Relaxed point defects in AlTi3N4 (Pm-3m)

Each is one defect in a periodic cell, named by the atoms that it adds and removes. Nearby atoms may have rearranged, and its site needn't be the most stable one. Unless it was free, the lattice is the bulk crystal's, which may come from another functional.

Se in place of one N atom (Al9N35SeTi27), relaxed in r2SCAN:
72
Lattice="0 -4.2012 -8.4024 -8.4024 0 4.2012 -4.2012 8.4024 0" pbc="T T T"
N -2.104 -0.02 -8.393
Ti -4.186 -2.109 -6.325
N -2.199 -2.102 -6.301
N -4.22 -0.006 -6.307
Ti -2.121 0.014 -6.29
N -6.293 2.098 -6.305
Ti -4.208 2.093 -6.277
Ti -6.32 4.19 -6.303
N -4.211 4.186 -6.295
Ti -6.326 -2.093 -4.464
N -8.416 -2.104 -4.213
N -4.207 -2.095 -4.206
Ti -2.097 -2.098 -4.2
Al -8.395 -0.017 -4.174
N -6.304 0.015 -4.217
Al -4.216 -0.024 -4.197
N -2.095 -0.012 -4.192
Ti -10.489 2.078 -4.212
N -8.391 2.104 -4.186
Ti -6.296 2.124 -4.212
N -4.198 2.102 -4.2
Ti -2.1 2.081 -4.187
Al -12.574 4.207 -4.181
N -10.503 4.197 -4.191
Al -8.426 4.23 -4.173
N -6.3 4.217 -4.208
Al -4.179 4.23 -4.204
Ti -8.663 -2.126 -2.105
Se -6.298 -2.099 -2.099
N -8.405 -0.007 -2.103
N -4.185 0.019 -2.105
Ti -2.076 0.014 -2.096
Ti -6.292 0.266 -2.127
N -10.5 2 -2.096
Ti -8.399 2.102 -2.1
Ti -4.187 2.113 -2.123
N -2.101 2.107 -2.095
N -6.297 2.205 -2.103
Ti -10.505 3.939 -2.072
N -8.393 4.212 -2.096
Ti -6.274 4.191 -2.11
N -4.176 4.211 -2.093
Ti -8.135 6.332 -2.093
N -6.196 6.307 -2.098
Ti -4.21 6.314 -2.075
Al -8.372 -0.025 -0.026
N -6.295 0.008 -0.007
Al -4.224 -0.001 -0.017
N -2.097 0.002 0.001
N -8.406 2.101 -0.013
Ti -6.308 2.127 0.013
N -4.206 2.109 -0.021
Ti -2.107 2.079 -0.009
N -10.494 4.19 0.018
Al -8.402 4.222 -0.025
N -6.292 4.225 -0.007
Al -4.198 4.203 0.001
N -12.592 6.3 0.007
N -8.382 6.309 0.014
Ti -6.289 6.328 0.011
N -4.189 6.297 0.023
Ti -10.472 6.298 0.265
N -6.302 2.104 2
N -8.385 0.009 2.1
Ti -6.298 0.002 2.102
Ti -8.412 2.106 2.08
Ti -10.476 4.193 2.112
N -8.399 4.203 2.102
Ti -6.322 4.213 2.092
Ti -8.386 6.301 2.124
N -8.413 8.397 2.104
N -10.496 6.303 2.204
